Relaxed structures: I4/m XeIF7(112) on Fm-3m LiCl(100)

1 cell of XeIF7(112) on 6 of LiCl(100), with [11-1] along [011]; the film is strained by +2.8% and −3.3% in the plane and +1.0% along its normal. The learned potential PET-MAD placed the film on the substrate, for up to three pairs of terminations. DFT then relaxed up to 6 Å on each side of the interface, with the rest of the substrate held and the rest of the film rigid, and the same atoms of each slab alone.

The interface (48 Cl, 70 F, 10 I, 48 Li and 10 Xe atoms), relaxed in r2SCAN+rVV10:
186
Lattice="7.1879 0 0 0 10.7818 0 0 0 51.84" pbc="T T F"
Cl 0.003 3.591 6.77
Cl 3.597 3.591 6.77
Cl 0.003 7.185 6.77
Cl 3.597 7.185 6.77
Cl 0.003 10.779 6.77
Cl 3.597 10.779 6.77
Li 1.8 1.8 6.946
Li 5.394 1.8 6.946
Li 1.8 5.394 6.946
Li 5.394 5.394 6.946
Li 1.8 8.988 6.946
Li 5.394 8.988 6.946
Li 0.009 0.006 9.311
Li 3.603 0.006 9.311
Li 0.009 3.6 9.311
Li 3.603 3.6 9.311
Li 0.009 7.194 9.311
Li 3.603 7.194 9.311
Cl 1.797 1.795 9.376
Cl 5.391 1.795 9.376
Cl 1.797 5.388 9.376
Cl 5.391 5.388 9.376
Cl 1.797 8.982 9.376
Cl 5.391 8.982 9.376
Cl 0 0 11.895
Cl 3.594 0 11.895
Li 1.797 1.797 11.895
Li 5.391 1.797 11.895
Cl 0 3.594 11.895
Cl 3.594 3.594 11.895
Li 1.797 5.391 11.895
Li 5.391 5.391 11.895
Cl 0 7.188 11.895
Cl 3.594 7.188 11.895
Li 1.797 8.985 11.895
Li 5.391 8.985 11.895
Li 0 0 14.436
Li 3.594 0 14.436
Cl 1.797 1.797 14.436
Cl 5.391 1.797 14.436
Li 0 3.594 14.436
Li 3.594 3.594 14.436
Cl 1.797 5.391 14.436
Cl 5.391 5.391 14.436
Li 0 7.188 14.436
Li 3.594 7.188 14.436
Cl 1.797 8.985 14.436
Cl 5.391 8.985 14.436
Cl 0 0 16.978
Cl 3.594 0 16.978
Li 1.797 1.797 16.978
Li 5.391 1.797 16.978
Cl 0 3.594 16.978
Cl 3.594 3.594 16.978
Li 1.797 5.391 16.978
Li 5.391 5.391 16.978
Cl 0 7.188 16.978
Cl 3.594 7.188 16.978
Li 1.797 8.985 16.978
Li 5.391 8.985 16.978
Li 0 0 19.519
Li 3.594 0 19.519
Cl 1.797 1.797 19.519
Cl 5.391 1.797 19.519
Li 0 3.594 19.519
Li 3.594 3.594 19.519
Cl 1.797 5.391 19.519
Cl 5.391 5.391 19.519
Li 0 7.188 19.519
Li 3.594 7.188 19.519
Cl 1.797 8.985 19.519
Cl 5.391 8.985 19.519
Li 5.388 1.803 22.02
Cl 3.608 3.599 22.05
Cl 3.599 7.197 22.023
Cl 3.59 0.003 22.064
Cl 7.18 0.005 22.07
Li 1.806 1.816 22.104
Cl 0.006 3.599 22.059
Li 1.81 5.379 22.081
Li 5.405 5.376 22.085
Cl 0.006 7.194 22.064
Li 1.788 8.997 22.073
Li 5.394 9.008 22.114
Li 3.659 7.175 24.4
Li 7.181 7.156 24.539
Li 3.54 0.038 24.577
Cl 1.801 1.845 24.593
Cl 5.362 1.796 24.597
Li 0.039 3.645 24.569
Li 3.603 3.618 24.613
Cl 1.864 5.406 24.638
Cl 5.419 5.394 24.592
Cl 1.783 8.97 24.617
Li 0.041 10.76 24.575
Cl 5.355 8.994 24.669
F 0.014 0.426 26.63
F 3.839 3.475 26.727
F 3.553 0.254 26.819
F 6.945 3.189 26.852
F 0.249 6.301 27.033
F 5.159 7.12 27.3
I 6.042 1.644 27.586
F 6.932 8.744 27.669
Xe 2.863 9.454 27.878
Xe 2.623 4.344 28.096
I 6.547 7.097 28.518
F 5.643 0.163 28.721
F 0.364 1.69 28.653
F 2.158 7.79 28.819
F 5.729 5.414 28.891
F 5.377 2.743 29.001
F 1.372 5.174 29.46
F 5.224 8.024 29.52
F 0.378 8.981 30.617
F 3.71 6.161 30.654
F 3.901 0.819 30.826
F 1.631 1.675 30.988
F 3.232 8.748 31.113
F 3.386 3.319 31.276
F 6.751 6.329 31.378
I 2.369 7.125 31.598
Xe 6.252 4.444 31.94
Xe 6.263 9.775 31.949
I 2.996 1.723 32.235
F 5.75 2.557 32.491
F 1.988 5.456 32.477
F 2.17 0.047 32.686
F 3.709 7.159 32.861
F 1.528 8.125 32.995
F 1.663 2.729 33.154
F 4.971 10.573 33.29
F 3.971 3.613 34.322
F 0.104 0.728 34.405
F 0.288 6.106 34.614
F 5.258 7.11 34.747
F 6.816 3.409 34.92
F 3.215 0.942 35.139
F 6.952 8.791 35.11
I 5.985 1.736 35.36
Xe 2.68 4.403 35.677
Xe 2.68 9.84 35.694
I 6.607 7.114 35.988
F 5.599 0.065 36.23
F 2.173 7.948 36.244
F 5.781 5.438 36.439
F 0.132 1.768 36.614
F 5.139 2.734 36.748
F 5.274 8.12 36.907
F 1.394 5.183 37.043
F 0.395 9.004 38.074
F 3.715 6.119 38.157
F 3.899 0.715 38.367
F 1.681 1.72 38.5
F 3.239 8.8 38.673
F 3.376 3.4 38.863
F 6.826 6.333 38.892
I 2.408 7.127 39.113
Xe 6.291 4.449 39.447
Xe 6.291 9.793 39.429
I 3.043 1.731 39.76
F 5.781 2.559 40.002
F 2.007 5.512 40.062
F 2.159 0.104 40.257
F 3.798 7.149 40.361
F 1.536 8.05 40.556
F 1.694 2.674 40.744
F 5.012 10.616 40.777
F 4.08 3.659 41.883
F 6.93 6.199 42.036
F 0.183 0.831 42.137
F 6.862 3.447 42.596
F 6.846 8.785 42.642
F 3.27 0.997 42.657
F 4.907 7.324 42.931
I 6.001 1.802 43.072
Xe 2.725 4.55 43.112
Xe 2.696 9.896 43.175
I 6.611 7.167 43.66
F 2.12 8.049 43.739
F 5.575 0.181 44.004
F 0.153 1.844 44.363
F 5.04 2.734 44.439
F 1.389 5.401 44.358
F 5.805 5.605 44.41
F 5.825 8.2 45.073

The strained slab of I4/m XeIF7(112) alone (70 F, 10 I and 10 Xe atoms), relaxed in r2SCAN+rVV10:
90
Lattice="7.1879 0 0 0 10.7818 0 0 0 32" pbc="T T F"
F 7.072 0.644 6.813
F 0.357 6.143 7.339
F 6.96 3.234 7.415
F 4.086 3.484 7.381
F 5.267 6.989 7.428
F 6.991 8.654 7.738
F 3.307 0.843 8.004
I 6.107 1.678 8.09
Xe 2.727 9.781 8.541
Xe 2.751 4.327 8.608
I 6.601 7.064 8.698
F 0.535 1.563 8.975
F 2.168 7.885 9.047
F 5.812 0.072 9.075
F 5.762 5.418 9.181
F 5.232 8.028 9.611
F 5.646 2.638 9.664
F 1.402 5.21 9.853
F 0.38 8.981 10.932
F 3.755 6.195 11.006
F 3.933 0.826 11.174
F 1.67 1.697 11.341
F 3.275 8.751 11.453
F 3.421 3.346 11.641
F 6.786 6.358 11.757
I 2.404 7.138 11.95
Xe 6.291 4.471 12.299
Xe 6.294 9.787 12.29
I 3.035 1.74 12.587
F 5.789 2.574 12.843
F 2.027 5.473 12.829
F 2.209 0.064 13.038
F 3.748 7.176 13.213
F 1.567 8.142 13.348
F 1.702 2.746 13.507
F 5.01 10.59 13.642
F 4.01 3.63 14.674
F 0.143 0.745 14.757
F 0.327 6.123 14.966
F 5.297 7.127 15.099
F 6.855 3.426 15.272
F 3.254 0.959 15.491
F 6.991 8.807 15.463
I 6.024 1.753 15.712
Xe 2.719 4.419 16.029
Xe 2.719 9.857 16.047
I 6.646 7.131 16.34
F 5.638 0.082 16.582
F 2.212 7.965 16.596
F 5.82 5.455 16.791
F 0.171 1.785 16.966
F 5.178 2.751 17.1
F 5.313 8.136 17.259
F 1.433 5.199 17.395
F 0.433 9.02 18.426
F 3.754 6.136 18.509
F 3.938 0.732 18.719
F 1.72 1.736 18.852
F 3.278 8.816 19.025
F 3.414 3.417 19.215
F 6.865 6.349 19.244
I 2.447 7.144 19.465
Xe 6.33 4.466 19.799
Xe 6.33 9.81 19.782
I 3.082 1.748 20.112
F 5.82 2.576 20.354
F 2.046 5.528 20.414
F 2.198 0.121 20.608
F 3.837 7.166 20.713
F 1.575 8.067 20.908
F 1.734 2.691 21.096
F 5.051 10.633 21.129
F 4.12 3.676 22.235
F 6.969 6.216 22.388
F 0.222 0.848 22.489
F 6.901 3.464 22.948
F 3.309 1.014 23.009
F 6.885 8.802 22.994
F 4.946 7.341 23.283
I 6.04 1.819 23.425
Xe 2.764 4.567 23.464
Xe 2.735 9.913 23.527
I 6.65 7.184 24.012
F 2.159 8.066 24.091
F 5.614 0.198 24.356
F 0.193 1.861 24.715
F 1.428 5.417 24.71
F 5.079 2.751 24.791
F 5.844 5.622 24.762
F 5.864 8.217 25.425
